Crystal record: Ti3AlB4 (Pmmm)

This crystal was modelled from Ti3ZnB4 (Pmmm; itself a constructed crystal) by replacing Zn by Al.

The geometry is from r2SCAN (our DFT code, 500 eV cutoff) under symmetry constraints. Values from PBEsol (our DFT code) follow a separate relaxation.

Computing times, on virtual CPUs of a shared AMD EPYC server
Method | k-points | One run
r2SCAN (our DFT code) | 13×12×5 | 54 s on 1 CPU
PBEsol (our DFT code) | 13×12×5 | 27 s on 1 CPU
r2SCAN-L (VASP) | 13×12×5 | not given
r2SCAN+rVV10 (VASP) | 13×12×5 | not given
HSE06 (our DFT code) | 11×10×4 | 51 s on 4 CPUs
One run is the wall time to compute the 8-atom cell from scratch, at fixed geometry with those k-points, plus any analysis of its bands, orbitals and charges, which differs between methods.

The resistivity is only the part that phonons cause in a perfect, ordered crystal, by the Boltzmann equation with harmonic phonons and no thermal expansion. In tests, half of 74 compounds measured 1.1 to 2 times r2SCAN's value, or 1.2 to 2.1 times PBEsol's, in part from their defects. A quarter measured more, carbides often several times as much, and a few about a third less than was computed. The mean over directions is the inverse of the mean conductivity, and is near a polycrystal's value.

The crystal is orthorhombic (Pmmm). Its primitive cell in extended XYZ format, in Å:
8
Lattice="3.0313 0 0 0 3.2894 0 0 0 8.227" pbc="T T T"
B 0 1.645 1.77
B 0 1.645 6.457
B 1.516 1.645 0.888
B 1.516 1.645 7.339
Ti 0 0 0
Ti 1.516 0 2.505
Ti 1.516 0 5.722
Al 0 1.645 4.114

Formation energy (eV/atom): r2SCAN gives −0.916, PBEsol gives −0.915
Volume per atom (Å³): r2SCAN gives 10.25, PBEsol gives 10.09
Resistivity from phonons at 300 K (mean over directions), in μΩ cm: r2SCAN gives 27.5, PBEsol gives 23.3
Bulk modulus (GPa): PBEsol gives 202

It has no band gap in r2SCAN, and the states at the Fermi level are mainly Ti d. It has none in HSE06 either.

At 0 K, r2SCAN finds no imaginary vibration in a supercell of 256 atoms.